Relaxed structures: Pnma CaZrO3(001) on Pm-3m BaZrO3(110)

1 cell of CaZrO3(001) on 2 of BaZrO3(110), with [100] along [1-10]; the film is strained by +4.9% and +2.9% in the plane and −2.9% along its normal. The learned potential PET-MAD placed the film on the substrate, for up to three pairs of terminations. DFT then relaxed up to 6 Å on each side of the interface, with the rest of the substrate held and the rest of the film rigid, and the same atoms of each slab alone.

The interface (14 Ba, 14 Ca, 84 O and 28 Zr atoms), relaxed in r2SCAN+rVV10:
140
Lattice="0 5.9322 0 -8.3894 0 0 0 0 51.84" pbc="T T F"
O -6.289 4.788 6.566
O -2.095 4.788 6.566
O -8.386 2.798 7.507
O -4.192 2.798 7.507
Ba -8.388 0.053 7.56
Ba -4.193 0.053 7.56
Zr -6.291 3.191 7.632
Zr -2.096 3.191 7.632
O -6.291 1.334 8.954
O -2.096 1.334 8.954
O -6.294 4.259 9.28
O -2.099 4.259 9.28
Zr -6.292 0.036 10.563
Zr -2.097 0.036 10.563
Ba -4.194 2.973 10.61
Ba 0.001 2.973 10.61
O -4.194 5.914 10.562
O 0.001 5.914 10.562
O -6.292 1.483 12.062
O -2.097 1.483 12.062
O -6.292 4.449 12.062
O -2.097 4.449 12.062
Ba -4.195 0 13.545
Ba 0 0 13.545
Zr -6.292 2.966 13.545
O -4.195 2.966 13.545
Zr -2.097 2.966 13.545
O 0 2.966 13.545
O -6.292 1.483 15.028
O -2.097 1.483 15.028
O -6.292 4.449 15.028
O -2.097 4.449 15.028
Zr -6.292 0 16.511
O -4.195 0 16.511
Zr -2.097 0 16.511
O 0 0 16.511
Ba -4.195 2.966 16.511
Ba 0 2.966 16.511
O -6.292 1.483 17.994
O -2.097 1.483 17.994
O -6.292 4.449 17.994
O -2.097 4.449 17.994
Ba -4.195 0 19.477
Ba 0 0 19.477
Zr -6.292 2.966 19.477
O -4.195 2.966 19.477
Zr -2.097 2.966 19.477
O 0 2.966 19.477
O -6.292 1.483 20.96
O -2.097 1.483 20.96
O -6.292 4.449 20.96
O -2.097 4.449 20.96
O -4.194 0.027 22.342
Ba -8.388 2.98 22.439
Ba -4.195 2.954 22.41
Zr -6.271 5.925 22.445
Zr -2.118 5.925 22.445
O 0 5.93 22.506
O -6.144 4.382 23.864
O -2.244 4.38 23.863
O -6.182 1.441 23.992
O -2.207 1.438 23.994
O 0 2.966 25.188
Ba -8.388 0.086 25.335
Ba -4.196 5.882 25.321
Zr -6.308 2.982 25.45
Zr -2.081 2.983 25.447
O -4.194 2.936 25.792
O -6.563 4.632 26.679
O -1.823 4.633 26.678
O -6.62 1.69 27.082
O -1.767 1.693 27.085
O -4.193 0.243 27.909
Ca -0.006 3.22 28.076
Ca -4.192 2.655 28.257
Zr -6.284 5.909 28.308
Zr -2.105 5.911 28.307
O -8.388 5.672 28.749
O -5.776 4.136 29.328
O -2.608 4.134 29.325
O -5.891 1.161 29.956
O -2.495 1.161 29.957
O -0.001 2.737 30.375
Ca -4.192 5.577 30.848
Zr -6.287 2.965 30.969
Zr -2.093 2.965 30.966
Ca -8.386 0.358 31.067
O -4.195 3.18 31.52
O -6.778 4.728 32.017
O -1.608 4.73 32.015
O -6.772 1.76 32.609
O -1.624 1.768 32.614
O -4.189 0.235 33.125
Ca -0.002 3.302 33.559
Zr -6.289 5.928 33.667
Zr -2.093 5.927 33.668
Ca -4.183 2.619 33.775
O 0 5.69 34.208
O -5.814 4.158 34.722
O -2.57 4.158 34.721
O -5.813 1.192 35.317
O -2.567 1.19 35.32
O -0.001 2.728 35.832
Ca -4.183 5.585 36.267
Zr -6.29 2.961 36.373
Zr -2.095 2.961 36.373
Ca -0.002 0.335 36.48
O -4.189 3.196 36.915
O -6.768 4.728 37.43
O -1.625 4.734 37.426
O -6.772 1.76 38.02
O -1.624 1.768 38.026
O -4.189 0.235 38.536
Ca -0.002 3.302 38.971
Zr -6.289 5.928 39.078
Zr -2.093 5.927 39.079
Ca -4.183 2.619 39.186
O 0 5.69 39.62
O -5.814 4.158 40.134
O -2.57 4.158 40.133
O -5.795 1.23 40.713
O -2.592 1.233 40.714
O -8.387 2.752 41.275
Ca -4.194 5.554 41.642
Zr -6.278 2.93 41.807
Zr -2.103 2.93 41.809
Ca -8.387 0.374 41.913
O -4.191 3.215 42.344
O -6.543 4.92 42.611
O -1.841 4.92 42.611
O -6.732 1.854 43.508
O -1.651 1.853 43.507
O -4.191 0.373 44.244
Zr -6.295 5.739 44.373
Zr -2.088 5.739 44.373
Ca -4.194 2.838 44.596
Ca -8.388 3.222 44.666
O -8.386 5.69 44.669
O -6.083 4.04 45.282
O -2.296 4.037 45.28

The strained slab of Pnma CaZrO3(001) alone (14 Ca, 42 O and 14 Zr atoms), relaxed in r2SCAN+rVV10:
70
Lattice="0 5.9322 0 -8.3894 0 0 0 0 32" pbc="T T F"
O -6.494 1.867 7.085
O -1.885 1.87 7.088
O -4.19 0.22 7.702
Ca -4.193 2.685 7.728
Ca -8.381 3.077 7.784
Zr -6.282 0.173 8.002
Zr -2.099 0.175 8.002
O -8.385 5.548 8.123
O -5.85 4.064 8.865
O -2.539 4.068 8.867
O -6.024 1.002 9.758
O -2.357 1.002 9.759
O -8.388 2.702 10.032
Ca -4.188 5.537 10.456
Zr -6.295 2.987 10.572
Zr -2.081 2.987 10.567
Ca -8.384 0.371 10.745
O -4.194 3.161 11.093
O -6.782 4.689 11.654
O -1.602 4.691 11.652
O -6.771 1.756 12.238
O -1.623 1.764 12.243
O -4.188 0.231 12.754
Ca -0.001 3.298 13.188
Zr -6.287 5.924 13.296
Zr -2.092 5.923 13.297
Ca -4.181 2.615 13.404
O -8.389 5.687 13.837
O -5.813 4.154 14.351
O -2.568 4.154 14.35
O -5.812 1.189 14.946
O -2.566 1.187 14.949
O 0.001 2.724 15.461
Ca -4.181 5.581 15.896
Zr -6.289 2.957 16.002
Zr -2.093 2.957 16.002
Ca -0.001 0.332 16.109
O -4.188 3.192 16.544
O -6.767 4.724 17.059
O -1.624 4.731 17.055
O -6.771 1.756 17.649
O -1.623 1.764 17.655
O -4.188 0.231 18.166
Ca -0.001 3.298 18.6
Zr -6.287 5.924 18.707
Zr -2.092 5.923 18.708
Ca -4.181 2.615 18.815
O -8.389 5.687 19.249
O -5.813 4.154 19.763
O -2.568 4.154 19.762
O -5.794 1.226 20.342
O -2.591 1.229 20.343
O -8.386 2.748 20.904
Ca -4.192 5.55 21.271
Zr -6.277 2.926 21.436
Zr -2.102 2.926 21.438
Ca -8.386 0.37 21.542
O -4.19 3.211 21.973
O -6.542 4.916 22.24
O -1.84 4.916 22.24
O -1.65 1.849 23.136
O -6.73 1.85 23.137
O -4.19 0.369 23.873
Zr -6.294 5.735 24.002
Zr -2.087 5.736 24.002
Ca -4.193 2.834 24.225
Ca -8.387 3.218 24.295
O -8.385 5.686 24.298
O -6.082 4.036 24.911
O -2.295 4.033 24.909
